Relaxed surfaces of NbCoSb (F-43m)

Miller indices refer to the conventional cell with roughly a = 6.0 Å. A slab's termination, or an adsorbate's site, needn't be the most stable one. Unless it was free, the lattice is the bulk crystal's, which may come from another functional.

A (110) slab (5 Co, 5 Nb and 5 Sb atoms), relaxed in r2SCAN:
15
Lattice="4.2055 0 0 0 5.9474 0 0 0 23.1909" pbc="T T F"
Sb 0 3.047 7.174
Nb 0 0.058 7.533
Co 2.103 1.466 7.627
Nb 2.103 2.958 9.432
Co 0 4.456 9.515
Sb 2.103 5.893 9.526
Co 2.103 1.445 11.595
Sb 0 2.946 11.595
Nb 0 5.945 11.595
Co 0 4.456 13.676
Sb 2.103 5.893 13.665
Nb 2.103 2.958 13.759
Co 2.103 1.466 15.564
Nb 0 0.058 15.658
Sb 0 3.047 16.017

A (111) slab (4 Co, 4 Nb and 4 Sb atoms, net moment 1.9 μB), relaxed in r2SCAN with the first 6 atoms held:
12
Lattice="4.2055 0 0 -2.1027 3.642 0 0 0 26.7981" pbc="T T F"
Sb 2.103 1.214 10.824
Co 0 0 11.682
Nb 0 2.428 12.541
Sb 0 0 14.257
Co 0 2.428 15.116
Nb 2.103 1.214 15.974
Sb 0 2.428 7.29
Co 2.103 1.214 8.372
Nb 0 0 9.038
Sb 0 2.428 17.709
Co 2.103 1.214 18.471
Nb 0 0 19.3

A (331) slab (8 Co, 8 Nb and 8 Sb atoms, net moment 0.5 μB), relaxed in r2SCAN with the first 10 atoms held:
24
Lattice="4.2055 0 0 2.1027 9.1656 0 0 0 25.0132" pbc="T T F"
Co 2.103 8.201 10.46
Nb 4.205 6.754 10.801
Sb 4.205 3.859 11.483
Co 2.103 2.412 11.824
Nb 4.205 0.965 12.166
Sb 2.103 7.236 12.848
Co 4.205 5.789 13.189
Nb 2.103 4.342 13.53
Sb 2.103 1.447 14.212
Co 0 0 14.553
Sb 4.205 2.936 7.275
Co 2.103 1.526 8.01
Nb 4.205 0.133 8.2
Sb 2.103 6.379 8.563
Co 4.205 4.879 9.229
Nb 2.103 3.486 9.377
Sb 2.103 0.477 10.165
Nb 4.205 7.764 14.947
Sb 4.205 4.794 15.565
Co 2.103 3.386 15.815
Nb 4.205 1.963 16.276
Co 4.205 6.765 17.027
Sb 2.103 8.361 17.143
Nb 2.103 5.455 17.409

A (210) slab (16 Co, 16 Nb and 16 Sb atoms, net moment 1.3 μB), relaxed in r2SCAN:
48
Lattice="5.9474 0 0 0 13.2988 0 0 0 25.4191" pbc="T T F"
Sb 2.941 13.124 7.387
Nb 0.1 13.219 7.771
Sb 5.5 2.674 8.244
Co 1.36 4.341 8.329
Co 4.562 11.288 8.414
Sb 2.962 9.233 8.532
Nb 2.746 2.545 8.86
Nb 0.02 9.331 8.88
Co 1.48 0.467 9.558
Co 4.568 7.46 9.58
Sb 3.035 5.443 9.753
Nb 0.009 5.286 9.989
Nb 3.003 11.854 10.116
Sb 0.039 11.864 10.301
Co 4.388 3.33 10.682
Co 1.55 9.92 10.833
Nb 0.01 1.394 11.216
Nb 3.057 7.994 11.336
Sb 3.019 1.231 11.462
Sb 0.1 7.944 11.455
Co 1.601 5.973 11.974
Co 4.462 12.566 12.161
Nb 2.993 4.056 12.505
Sb 0.029 4.031 12.607
Sb 3.003 10.598 12.812
Nb 0.019 10.573 12.914
Co 1.489 2.063 13.258
Co 4.575 8.655 13.445
Sb 0.045 0.099 13.957
Sb 3.074 6.684 13.964
Nb 0.083 6.635 14.083
Nb 2.983 13.234 14.203
Co 4.524 4.709 14.586
Co 1.414 11.298 14.737
Sb 3.012 2.765 15.118
Nb 0.03 2.775 15.303
Nb 2.983 9.343 15.43
Sb 0.061 9.186 15.666
Co 1.594 7.169 15.839
Co 4.454 0.862 15.861
Nb 2.994 5.298 16.539
Nb 5.719 12.084 16.559
Sb 5.936 5.395 16.887
Co 1.588 3.341 17.005
Co 4.333 10.288 17.091
Sb 2.526 11.954 17.175
Nb 3.074 1.41 17.648
Sb 5.915 1.505 18.032
